Relaxed structures: FrRbAg2Te2

Shear strain was applied to FrRbAg2Te2 between [11-20] and [1-100]. The strain is the decrease of the right angle between them, in hundredths of a radian. Only the atoms relaxed in the strained cells.

FrRbAg2Te2 (P-3m1), relaxed in rev-vdW-DF2 (VASP):
{"group": "P-3m1", "cell": {"a": 4.827, "c": 10.713}, "sites": [["Ag", "2d", "1/3", "2/3", 0.2652], ["Fr", "1a", 0, 0, 0], ["Rb", "1b", 0, 0, 0.5], ["Te", "2d", "1/3", "2/3", 0.7353]]}

FrRbAg2Te2 (P-3m1), +1.12% shear strain between [11-20] and [1-100], relaxed in HSE06 (our DFT code):
{"group": "P-1", "cell": {"a": 4.826, "b": 4.849, "c": 10.994, "alpha": 90.0, "beta": 90.0, "gamma": 119.52}, "sites": [["Ag", "2i", 0.3333, 0.6689, 0.736], ["Fr", "1a", 0, 0, 0], ["Rb", "1b", 0, 0, 0.5], ["Te", "2i", 0.3333, 0.6667, 0.2633]]}

FrRbAg2Te2 (P-3m1), +1.12% shear strain between [11-20] and [1-100], relaxed in PBEsol (our DFT code):
{"group": "P-1", "cell": {"a": 4.732, "b": 4.755, "c": 10.782, "alpha": 90.0, "beta": 90.0, "gamma": 119.52}, "sites": [["Ag", "2i", 0.3333, 0.6692, 0.7367], ["Fr", "1a", 0, 0, 0], ["Rb", "1b", 0, 0, 0.5], ["Te", "2i", 0.3334, 0.6668, 0.2631]]}

FrRbAg2Te2 (P-3m1), +1.12% shear strain between [11-20] and [1-100], relaxed in r2SCAN (our DFT code):
{"group": "P-1", "cell": {"a": 4.813, "b": 4.837, "c": 10.906, "alpha": 90.0, "beta": 90.0, "gamma": 119.52}, "sites": [["Ag", "2i", 0.3333, 0.6696, 0.735], ["Fr", "1a", 0, 0, 0], ["Rb", "1b", 0, 0, 0.5], ["Te", "2i", 0.3333, 0.6661, 0.2651]]}

FrRbAg2Te2 (P-3m1), +1.12% shear strain between [11-20] and [1-100], relaxed in rev-vdW-DF2 (VASP):
{"group": "P-1", "cell": {"a": 4.804, "b": 4.828, "c": 10.712, "alpha": 90.0, "beta": 90.0, "gamma": 119.52}, "sites": [["Ag", "2i", 0.3333, 0.6695, 0.7347], ["Fr", "1a", 0, 0, 0], ["Rb", "1b", 0, 0, 0.5], ["Te", "2i", 0.3333, 0.6662, 0.2648]]}

FrRbAg2Te2 (P-3m1), +1.12% shear strain between [11-20] and [1-100], relaxed in r2SCAN+SOC (our DFT code):
{"group": "P-1", "cell": {"a": 4.812, "b": 4.835, "c": 10.895, "alpha": 90.0, "beta": 90.0, "gamma": 119.52}, "sites": [["Ag", "2i", 0.3333, 0.6696, 0.7353], ["Fr", "1a", 0, 0, 0], ["Rb", "1b", 0, 0, 0.5], ["Te", "2i", 0.3333, 0.6661, 0.2648]]}

FrRbAg2Te2 (P-3m1), +1.12% shear strain between [11-20] and [1-100], relaxed in HISS (our DFT code):
{"group": "P-1", "cell": {"a": 4.814, "b": 4.837, "c": 10.947, "alpha": 90.0, "beta": 90.0, "gamma": 119.52}, "sites": [["Ag", "2i", 0.3333, 0.669, 0.736], ["Fr", "1a", 0, 0, 0], ["Rb", "1b", 0, 0, 0.5], ["Te", "2i", 0.3334, 0.6667, 0.2631]]}

FrRbAg2Te2 (P-3m1), +2.25% shear strain between [11-20] and [1-100], relaxed in HSE06 (our DFT code):
{"group": "P-1", "cell": {"a": 4.802, "b": 4.849, "c": 10.994, "alpha": 90.0, "beta": 90.0, "gamma": 119.03}, "sites": [["Ag", "2i", 0.3332, 0.6711, 0.736], ["Fr", "1a", 0, 0, 0], ["Rb", "1b", 0, 0, 0.5], ["Te", "2i", 0.3334, 0.6668, 0.2633]]}

FrRbAg2Te2 (P-3m1), +2.25% shear strain between [11-20] and [1-100], relaxed in PBEsol (our DFT code):
{"group": "P-1", "cell": {"a": 4.709, "b": 4.756, "c": 10.782, "alpha": 90.0, "beta": 90.0, "gamma": 119.03}, "sites": [["Ag", "2i", 0.3332, 0.6717, 0.7367], ["Fr", "1a", 0, 0, 0], ["Rb", "1b", 0, 0, 0.5], ["Te", "2i", 0.3335, 0.6669, 0.2631]]}

FrRbAg2Te2 (P-3m1), +2.25% shear strain between [11-20] and [1-100], relaxed in r2SCAN (our DFT code):
{"group": "P-1", "cell": {"a": 4.79, "b": 4.837, "c": 10.906, "alpha": 90.0, "beta": 90.0, "gamma": 119.03}, "sites": [["Ag", "2i", 0.3333, 0.6725, 0.735], ["Fr", "1a", 0, 0, 0], ["Rb", "1b", 0, 0, 0.5], ["Te", "2i", 0.3334, 0.6656, 0.2651]]}

FrRbAg2Te2 (P-3m1), +2.25% shear strain between [11-20] and [1-100], relaxed in rev-vdW-DF2 (VASP):
{"group": "P-1", "cell": {"a": 4.78, "b": 4.828, "c": 10.712, "alpha": 90.0, "beta": 90.0, "gamma": 119.03}, "sites": [["Ag", "2i", 0.3333, 0.6724, 0.7347], ["Fr", "1a", 0, 0, 0], ["Rb", "1b", 0, 0, 0.5], ["Te", "2i", 0.3333, 0.6657, 0.2647]]}

FrRbAg2Te2 (P-3m1), +2.25% shear strain between [11-20] and [1-100], relaxed in r2SCAN+SOC (our DFT code):
{"group": "P-1", "cell": {"a": 4.788, "b": 4.835, "c": 10.895, "alpha": 90.0, "beta": 90.0, "gamma": 119.03}, "sites": [["Ag", "2i", 0.3333, 0.6726, 0.7353], ["Fr", "1a", 0, 0, 0], ["Rb", "1b", 0, 0, 0.5], ["Te", "2i", 0.3334, 0.6657, 0.2648]]}

FrRbAg2Te2 (P-3m1), +2.25% shear strain between [11-20] and [1-100], relaxed in HISS (our DFT code):
{"group": "P-1", "cell": {"a": 4.79, "b": 4.838, "c": 10.947, "alpha": 90.0, "beta": 90.0, "gamma": 119.03}, "sites": [["Ag", "2i", 0.3332, 0.6713, 0.736], ["Fr", "1a", 0, 0, 0], ["Rb", "1b", 0, 0, 0.5], ["Te", "2i", 0.3334, 0.6668, 0.2631]]}

FrRbAg2Te2 (P-3m1), +3.38% shear strain between [11-20] and [1-100], relaxed in HSE06 (our DFT code):
{"group": "P-1", "cell": {"a": 4.778, "b": 4.85, "c": 10.994, "alpha": 90.0, "beta": 90.0, "gamma": 118.54}, "sites": [["Ag", "2i", 0.3331, 0.6733, 0.736], ["Fr", "1a", 0, 0, 0], ["Rb", "1b", 0, 0, 0.5], ["Te", "2i", 0.3335, 0.667, 0.2633]]}

FrRbAg2Te2 (P-3m1), +3.38% shear strain between [11-20] and [1-100], relaxed in PBEsol (our DFT code):
{"group": "P-1", "cell": {"a": 4.686, "b": 4.756, "c": 10.782, "alpha": 90.0, "beta": 90.0, "gamma": 118.54}, "sites": [["Ag", "2i", 0.3331, 0.6756, 0.7367], ["Fr", "1a", 0, 0, 0], ["Rb", "1b", 0, 0, 0.5], ["Te", "2i", 0.3335, 0.6654, 0.2631]]}

FrRbAg2Te2 (P-3m1), +3.38% shear strain between [11-20] and [1-100], relaxed in r2SCAN (our DFT code):
{"group": "P-1", "cell": {"a": 4.766, "b": 4.838, "c": 10.906, "alpha": 90.0, "beta": 90.0, "gamma": 118.54}, "sites": [["Ag", "2i", 0.3332, 0.6755, 0.735], ["Fr", "1a", 0, 0, 0], ["Rb", "1b", 0, 0, 0.5], ["Te", "2i", 0.3334, 0.6651, 0.2651]]}

FrRbAg2Te2 (P-3m1), +3.38% shear strain between [11-20] and [1-100], relaxed in rev-vdW-DF2 (VASP):
{"group": "P-1", "cell": {"a": 4.757, "b": 4.828, "c": 10.712, "alpha": 90.0, "beta": 90.0, "gamma": 118.54}, "sites": [["Ag", "2i", 0.3332, 0.6749, 0.7348], ["Fr", "1a", 0, 0, 0], ["Rb", "1b", 0, 0, 0.5], ["Te", "2i", 0.3334, 0.6655, 0.2647]]}

FrRbAg2Te2 (P-3m1), +3.38% shear strain between [11-20] and [1-100], relaxed in r2SCAN+SOC (our DFT code):
{"group": "P-1", "cell": {"a": 4.764, "b": 4.836, "c": 10.895, "alpha": 90.0, "beta": 90.0, "gamma": 118.54}, "sites": [["Ag", "2i", 0.3332, 0.6756, 0.7353], ["Fr", "1a", 0, 0, 0], ["Rb", "1b", 0, 0, 0.5], ["Te", "2i", 0.3334, 0.6651, 0.2647]]}

FrRbAg2Te2 (P-3m1), +3.38% shear strain between [11-20] and [1-100], relaxed in HISS (our DFT code):
{"group": "P-1", "cell": {"a": 4.767, "b": 4.838, "c": 10.947, "alpha": 90.0, "beta": 90.0, "gamma": 118.54}, "sites": [["Ag", "2i", 0.3331, 0.6737, 0.7361], ["Fr", "1a", 0, 0, 0], ["Rb", "1b", 0, 0, 0.5], ["Te", "2i", 0.3335, 0.6667, 0.2631]]}
